Relaxed point defects in ZnSn2O5 (Cmcm)

Each is one defect in a periodic cell, named by the atoms that it adds and removes. Nearby atoms may have rearranged, and its site needn't be the most stable one. Unless it was free, the lattice is the bulk crystal's, which may come from another functional.

Sn in place of one O atom (O49Sn21Zn10, charge +6), loosely relaxed in r2SCAN:
80
Lattice="0 0 -10.2799 0 10.3262 0 9.8414 5.1631 0" pbc="T T T"
O 3.94 3.222 -9.888
O 1.973 8.42 -9.9
Sn 2.026 3.814 -9.654
Sn 3.909 8.979 -9.663
Sn 5.872 3.685 -9.601
O 0.096 2.987 -9.501
O 5.853 8.27 -9.519
Sn 0.033 8.759 -9.52
Sn 7.861 8.788 -9.477
O 2.15 5.743 -9.197
O 3.733 10.907 -9.181
O 7.905 10.78 -9.101
O 7.909 14.245 -9.101
O 5.954 5.665 -8.954
Zn 0.41 2.075 -7.673
O 2.175 2.975 -7.7
Sn 7.66 5.459 -7.673
Zn 1.997 6.94 -7.73
Zn 5.288 7.08 -7.708
O 7.932 7.661 -7.704
O 0.188 7.81 -7.737
O 3.689 8.142 -7.721
Zn 3.912 12.131 -7.721
Zn 7.63 12.064 -7.679
O 5.768 13.076 -7.725
O 9.69 5.4 -7.437
O 5.973 5.641 -6.442
O 7.855 14.033 -6.368
O 7.928 10.762 -6.305
O 2.125 5.759 -6.249
O 3.785 10.914 -6.249
Sn 0.037 8.864 -5.982
O 0.085 3.047 -5.872
O 5.843 8.258 -5.906
Sn 7.848 8.788 -5.916
Sn 5.868 3.659 -5.802
Sn 2.031 3.837 -5.759
Sn 3.904 8.98 -5.772
O 1.962 8.445 -5.562
O 3.94 3.225 -5.53
O 7.898 6.936 -4.924
O 6.062 12.271 -4.673
O 9.702 12.407 -4.658
Sn 5.912 6.561 -4.463
Sn 0.015 1.559 -4.355
Sn 1.925 6.661 -4.418
O 3.959 7.178 -4.4
Sn 7.916 11.525 -4.383
Sn 3.986 11.758 -4.397
O 1.976 2.049 -4.319
O 9.781 15.083 -4.229
O 6.017 4.627 -4.026
O 7.903 9.594 -4.037
O 1.783 4.719 -3.938
O 4.153 9.833 -3.937
O 4.153 2.407 -2.568
Zn 2.294 3.439 -2.577
Zn 6.05 3.355 -2.56
O 6.071 7.391 -2.568
O 9.481 7.485 -2.573
O 1.771 7.599 -2.577
Zn 7.72 8.438 -2.566
Zn 4.018 8.453 -2.57
O 7.89 12.538 -2.567
Zn 9.814 13.794 -2.608
O 1.751 4.685 -1.202
O 4.209 9.84 -1.206
O 6.001 4.639 -1.101
O 7.945 9.569 -1.08
O 9.811 15.066 -0.928
Sn 0.016 1.548 -0.798
O 1.975 2.038 -0.828
Sn 1.95 6.627 -0.76
O 3.97 7.178 -0.758
Sn 7.894 11.498 -0.767
Sn 5.924 6.571 -0.661
Sn 3.987 11.761 -0.741
O 6.07 12.293 -0.451
O 9.703 12.333 -0.502
O 7.911 6.937 -0.213

Sn in place of one O atom (O49Sn21Zn10, charge +3, atomic moments summing to 0.8 μB), loosely relaxed in r2SCAN:
80
Lattice="0 0 -10.2799 0 10.3262 0 9.8414 5.1631 0" pbc="T T T"
O 3.934 3.274 -9.932
O 5.888 8.415 -9.806
O 1.987 8.417 -9.748
Sn 1.994 3.734 -9.631
Sn 5.879 3.832 -9.646
Sn 3.925 8.988 -9.624
Sn 7.857 8.962 -9.551
O 7.835 13.541 -9.452
Sn 0.024 9.011 -9.37
O 0.094 0.734 -9.182
O 3.977 10.937 -9.167
O 5.541 5.766 -9.11
O 7.65 10.9 -9.052
O 0.042 3.977 -8.975
O 2.265 5.711 -9.037
Sn 0.315 5.996 -8.075
Zn 0.061 1.979 -7.697
O 2.139 2.864 -7.716
O 5.62 2.956 -7.73
Zn 6.052 7.084 -7.713
O 7.774 7.99 -7.721
O 4.108 8.064 -7.724
Zn 3.861 12.162 -7.702
Zn 7.263 12.161 -7.653
Zn 3.607 6.116 -7.603
O 0.128 0.511 -6.4
O 2.069 5.628 -6.413
O 5.356 5.74 -6.371
O 7.77 10.818 -6.321
O 4.032 10.916 -6.265
O 7.81 13.512 -6.064
O 9.837 8.331 -5.9
Sn 9.816 14.074 -5.906
Sn 1.974 3.691 -5.773
Sn 5.851 3.822 -5.818
Sn 7.826 8.875 -5.83
Sn 3.887 8.975 -5.825
O 1.951 8.344 -5.741
O 5.836 8.377 -5.646
O 3.934 3.235 -5.525
O 7.831 7.022 -4.845
O 9.777 12.262 -4.804
O 1.915 1.99 -4.478
Sn 1.903 6.616 -4.482
Sn 9.792 6.551 -4.542
Sn 5.851 6.652 -4.432
Sn 7.871 11.692 -4.442
Sn 3.94 11.78 -4.392
O 5.963 12.391 -4.409
O 3.867 7.193 -4.332
O 9.692 14.936 -4.053
O 1.806 4.686 -3.998
O 6.079 4.718 -4.018
O 3.853 9.841 -3.96
O 7.953 9.753 -3.991
O 3.88 2.436 -2.569
Zn 1.965 3.385 -2.562
Zn 5.984 3.362 -2.579
O 9.66 7.395 -2.645
O 1.688 7.477 -2.577
O 6.096 7.542 -2.576
Zn 3.893 8.493 -2.577
Zn 9.797 13.665 -2.628
Zn 7.9 8.539 -2.514
O 8.071 12.591 -2.543
O 6.147 4.747 -1.174
O 3.878 9.878 -1.209
O 1.791 4.717 -1.128
O 8.047 9.843 -1.096
O 9.717 14.778 -1.063
Sn 9.794 6.409 -0.866
O 3.923 7.225 -0.836
O 1.819 2.079 -0.663
Sn 1.963 6.665 -0.702
Sn 5.918 6.675 -0.711
Sn 3.936 11.809 -0.747
O 5.948 12.415 -0.74
Sn 7.892 11.792 -0.633
O 7.974 7.198 -0.41
O 0.012 6.93 -0.032

Sn in place of one O atom (O49Sn21Zn10, charge +5, atomic moments summing to 0.8 μB), loosely relaxed in r2SCAN:
80
Lattice="0 0 -10.2799 0 10.3262 0 9.8414 5.1631 0" pbc="T T T"
O 3.928 3.22 -9.9
O 1.98 8.431 -9.879
Sn 3.913 8.98 -9.654
Sn 5.861 3.664 -9.603
Sn 2.021 3.82 -9.65
O 0.096 3.007 -9.511
O 5.847 8.268 -9.509
Sn 0.049 8.826 -9.475
Sn 7.856 8.808 -9.472
O 2.17 5.747 -9.186
O 3.736 10.911 -9.181
O 7.882 10.801 -9.102
O 7.877 14.108 -9.073
O 5.94 5.651 -8.969
Zn 0.397 2.054 -7.689
O 2.171 2.968 -7.702
Sn 7.663 5.452 -7.704
Zn 1.997 6.936 -7.713
Zn 5.292 7.075 -7.702
O 7.95 7.675 -7.704
O 0.165 7.76 -7.722
O 3.691 8.14 -7.712
Zn 3.915 12.13 -7.713
Zn 7.769 12.149 -7.702
O 5.738 13.083 -7.712
O 9.749 5.32 -7.642
O 5.951 5.645 -6.438
O 7.867 14.058 -6.354
O 7.914 10.793 -6.317
O 2.148 5.747 -6.238
O 3.757 10.913 -6.24
Sn 0.051 8.853 -5.981
O 0.089 3.027 -5.883
O 5.843 8.268 -5.91
Sn 7.85 8.81 -5.933
Sn 5.864 3.658 -5.81
Sn 2.024 3.823 -5.758
Sn 3.91 8.98 -5.766
O 1.976 8.431 -5.562
O 3.932 3.227 -5.51
O 7.895 6.954 -4.918
O 6.053 12.274 -4.66
O 9.718 12.391 -4.673
Sn 5.917 6.555 -4.466
Sn 1.93 6.648 -4.404
O 3.962 7.175 -4.379
Sn 7.917 11.539 -4.395
Sn 3.98 11.758 -4.389
Sn 0.006 1.557 -4.343
O 1.971 2.041 -4.298
O 9.789 15.077 -4.23
O 6.026 4.62 -4.027
O 7.915 9.606 -4.048
O 1.76 4.705 -3.935
O 4.162 9.831 -3.931
O 4.146 2.411 -2.57
Zn 6.052 3.346 -2.558
Zn 2.262 3.427 -2.565
O 6.076 7.394 -2.566
O 9.472 7.497 -2.565
O 1.757 7.591 -2.573
Zn 4.029 8.444 -2.565
Zn 7.714 8.462 -2.568
O 7.919 12.553 -2.571
Zn 9.806 13.79 -2.6
O 1.75 4.697 -1.195
O 4.196 9.835 -1.204
O 6.013 4.631 -1.102
O 7.94 9.593 -1.08
O 1.971 2.036 -0.851
O 9.789 15.062 -0.941
Sn 0.008 1.544 -0.79
O 3.963 7.178 -0.768
Sn 7.909 11.529 -0.752
Sn 1.935 6.641 -0.744
Sn 5.919 6.564 -0.662
Sn 3.978 11.758 -0.749
O 6.053 12.29 -0.492
O 9.717 12.36 -0.466
O 7.901 6.943 -0.2

Sn in place of one Zn atom (O50Sn21Zn9, charge +2), relaxed in r2SCAN:
80
Lattice="0 0 -10.2799 0 10.3262 0 9.8414 5.1631 0" pbc="T T T"
O 1.964 8.342 -9.671
O 7.88 13.507 -9.671
O 3.941 3.16 -9.62
Sn 5.912 3.749 -9.598
Sn 2.011 3.776 -9.622
O 5.903 8.323 -9.619
Sn 0.002 8.872 -9.603
Sn 3.932 8.912 -9.597
Sn 7.832 8.941 -9.621
O 0.001 3.165 -9.531
O 0.002 0.54 -9.101
O 1.984 5.697 -9.119
O 5.937 5.687 -9.116
O 3.906 10.85 -9.116
O 7.861 10.862 -9.118
Sn 0.003 1.974 -7.712
O 1.917 2.798 -7.711
Zn 1.98 7.043 -7.713
Zn 5.771 7.006 -7.713
O 0.002 8.014 -7.713
O 3.91 7.997 -7.712
O 7.929 7.962 -7.712
Zn 4.072 12.169 -7.712
Zn 7.858 12.209 -7.713
O 5.932 13.162 -7.712
O 0.002 0.54 -6.322
O 1.984 5.697 -6.306
O 5.938 5.687 -6.308
O 3.907 10.85 -6.307
O 7.862 10.863 -6.307
O 0 3.165 -5.892
O 3.941 3.16 -5.803
Sn 5.912 3.749 -5.827
Sn 2.011 3.777 -5.801
O 1.965 8.342 -5.753
O 5.903 8.324 -5.805
Sn 0.002 8.87 -5.821
Sn 3.932 8.911 -5.827
Sn 7.832 8.942 -5.801
O 7.879 13.507 -5.753
O 1.946 1.996 -4.559
O 7.897 7.16 -4.56
Sn 5.91 6.566 -4.452
O 0.002 7.148 -4.511
O 3.948 7.152 -4.521
Sn 3.934 11.729 -4.451
O 5.897 12.315 -4.521
Sn 0 1.407 -4.401
Sn 1.977 6.586 -4.441
Sn 7.868 11.752 -4.441
O 1.941 4.64 -3.965
O 5.891 4.63 -3.974
O 0.002 9.797 -3.993
O 3.953 9.793 -3.974
O 7.901 9.806 -3.965
O 3.896 2.323 -2.572
Zn 2.005 3.294 -2.572
Zn 5.898 3.284 -2.573
O 1.976 7.503 -2.572
O 5.949 7.485 -2.572
O 9.839 7.513 -2.571
Zn 0.008 8.433 -2.573
Zn 3.954 8.446 -2.573
Zn 7.838 8.462 -2.572
O 7.871 12.669 -2.572
O 1.942 4.64 -1.178
O 5.891 4.629 -1.171
O 0.002 9.797 -1.152
O 3.954 9.792 -1.171
O 7.901 9.806 -1.177
Sn 0.001 1.406 -0.743
Sn 1.978 6.587 -0.704
Sn 5.911 6.565 -0.693
Sn 3.933 11.728 -0.693
Sn 7.867 11.752 -0.703
O 1.946 1.996 -0.586
O 0.002 7.148 -0.633
O 3.949 7.152 -0.623
O 7.897 7.16 -0.584
O 5.896 12.315 -0.623

One interstitial Zn atom (O120Sn48Zn25, charge +2), relaxed in r2SCAN:
193
Lattice="0 10.3262 10.2799 0 10.3262 -10.2799 -11.8097 0 10.2799" pbc="T T T"
O -0.094 8.008 -7.71
O -0.003 10.849 -6.301
Sn -0.042 8.92 -5.809
O -1.999 8.339 -5.745
Sn -1.981 6.564 -4.454
Sn -3.925 11.736 -4.451
O -1.967 12.308 -4.541
O -3.94 9.803 -3.976
O -1.968 7.48 -2.57
Zn -3.939 8.441 -2.6
O -3.922 12.651 -2.574
O -0.014 12.651 -2.565
Zn -1.968 13.615 -2.57
O -1.987 4.624 -1.161
O -7.883 9.783 -1.153
O -3.941 9.78 -1.181
O -1.963 14.952 -1.162
Sn -5.914 6.595 -0.673
Sn -1.956 6.563 -0.685
Sn -7.873 11.732 -0.69
Sn -3.941 11.734 -0.699
Sn -0.011 11.736 -0.688
Sn -1.982 16.891 -0.685
O -5.907 12.3 -0.633
O -1.969 12.309 -0.599
O -3.941 7.102 -0.517
O -1.938 8.338 0.606
O -7.873 13.481 0.617
O -3.952 13.496 0.603
O -2.001 18.666 0.605
O -3.933 3.186 0.674
Sn -1.948 3.745 0.696
O -9.861 8.305 0.694
O -5.886 8.306 0.69
Sn -7.874 8.909 0.704
Sn -3.894 8.921 0.669
O -0.006 13.513 0.675
Sn -5.912 14.071 0.681
Sn -1.991 14.073 0.695
Sn -0.045 19.248 0.669
O -1.938 5.686 1.174
O -7.865 10.839 1.179
O -11.801 10.85 1.162
O -3.934 10.851 1.162
O -5.913 16.015 1.153
O -1.994 16.014 1.173
O -6.232 5.667 1.262
Zn -3.891 1.885 2.571
O -5.958 2.841 2.571
O -1.928 2.827 2.57
Zn -7.873 5.807 2.57
Zn -1.858 7.034 2.571
Zn -10.151 7.109 2.568
Zn -5.601 7.115 2.575
O -7.868 7.914 2.571
O -3.844 8.009 2.571
Zn -11.791 12.203 2.571
Zn -7.873 12.21 2.57
Zn -3.959 12.204 2.569
Zn -0.051 12.214 2.569
O -9.837 13.163 2.57
O -5.908 13.165 2.57
O -2.011 13.155 2.57
Zn -5.92 17.351 2.57
Zn -2.079 17.361 2.569
O -3.965 18.329 2.57
O -9.514 5.667 3.88
O -6.231 5.667 3.882
O -3.967 0.536 3.971
O -1.944 5.687 3.968
O -7.879 10.839 3.961
O -3.947 10.851 3.978
O -9.833 16.014 3.987
O -5.927 16.014 3.987
O -2 16.014 3.966
Sn -1.946 3.745 4.444
O -9.86 8.305 4.447
Sn -7.872 8.909 4.436
Sn -1.989 14.073 4.445
O -3.931 3.185 4.466
Sn -5.901 3.711 4.456
O -5.884 8.307 4.451
O -1.937 8.34 4.535
Sn -3.891 8.922 4.471
O -11.795 13.495 4.535
O -7.873 13.481 4.523
O -3.952 13.497 4.538
O -0.004 13.513 4.464
Sn -9.834 14.071 4.458
Sn -5.912 14.071 4.46
O -5.918 18.656 4.538
Sn -3.962 19.246 4.454
O -7.872 3.184 4.575
O -11.804 7.102 5.657
O -3.94 7.105 5.66
O -1.97 12.31 5.739
O -5.894 2.001 5.779
Sn -9.832 6.595 5.814
Sn -5.912 6.595 5.816
Sn -1.956 6.564 5.826
O -7.872 7.175 5.772
Sn -11.806 11.733 5.839
Sn -7.873 11.733 5.83
Sn -3.941 11.735 5.839
Sn -0.012 11.736 5.828
O -9.839 12.3 5.772
O -5.908 12.3 5.773
Sn -9.837 16.892 5.845
Sn -5.913 16.892 5.846
O -7.875 17.487 5.819
O -3.948 17.474 5.772
Sn -7.873 1.41 5.85
O -1.973 4.625 6.301
O -9.928 4.66 6.256
O -5.808 4.66 6.258
O -11.803 9.779 6.322
O -7.866 9.783 6.293
O -3.925 9.782 6.322
O -9.819 14.951 6.327
O -5.923 14.951 6.329
O -1.948 14.952 6.301
O -7.874 2.338 7.708
Zn -9.854 3.283 7.693
Zn -5.891 3.284 7.694
O -9.87 7.486 7.685
O -5.874 7.486 7.686
O -1.968 7.479 7.71
Zn -11.807 8.44 7.74
Zn -7.872 8.449 7.711
Zn -3.934 8.442 7.739
Zn -0.003 8.441 7.68
O -7.874 12.664 7.712
O -3.922 12.652 7.715
O -0.014 12.651 7.705
Zn -9.854 13.612 7.726
Zn -5.892 13.609 7.727
Zn -1.968 13.615 7.71
O -9.874 17.812 7.735
O -5.877 17.813 7.735
Zn -7.874 18.775 7.709
O -9.826 4.624 9.092
O -5.93 4.625 9.092
O -11.808 9.803 9.116
O -7.88 9.799 9.102
O -3.954 9.804 9.116
O -0.011 9.781 9.099
O -9.938 14.987 9.163
O -5.817 14.986 9.164
Sn -11.806 1.408 9.582
O -9.839 1.973 9.649
Sn -9.835 6.565 9.575
Sn -5.911 6.567 9.575
O -11.799 7.147 9.649
O -7.873 7.161 9.602
O -3.947 7.15 9.647
Sn -7.873 11.736 9.57
Sn -3.925 11.736 9.592
O -9.852 12.327 9.642
O -5.894 12.328 9.641
Sn -9.834 16.922 9.605
O -7.874 17.501 9.648
O -1.967 12.309 9.681
O -11.806 17.43 9.764
O -7.873 13.511 10.845
O -11.795 3.169 10.885
O -9.83 8.33 10.883
O -5.918 8.33 10.883
Sn -9.834 3.744 10.961
Sn -11.785 8.92 10.967
Sn -7.874 8.915 10.963
Sn -3.963 8.921 10.967
Sn -9.845 14.037 10.964
Sn -5.902 14.038 10.965
O -9.819 5.687 11.433
O -7.864 10.863 11.43
O -3.954 10.863 11.45
O -11.781 10.863 11.45
O -9.515 15.993 11.539
Zn -9.827 7.024 12.85
O -9.787 13.167 12.85
O -11.782 8.002 12.85
O -7.873 8.005 12.85
Zn -7.872 12.175 12.85
O -11.794 10.863 14.25
O -7.879 10.863 14.27
Sn -11.784 8.921 14.733
Sn -7.873 8.915 14.737
Sn -9.844 14.037 14.735
O -9.829 8.33 14.817
O -11.8 7.15 16.053
O -9.853 12.327 16.058
O -11.794 9.804 16.584
O -7.867 9.8 16.598
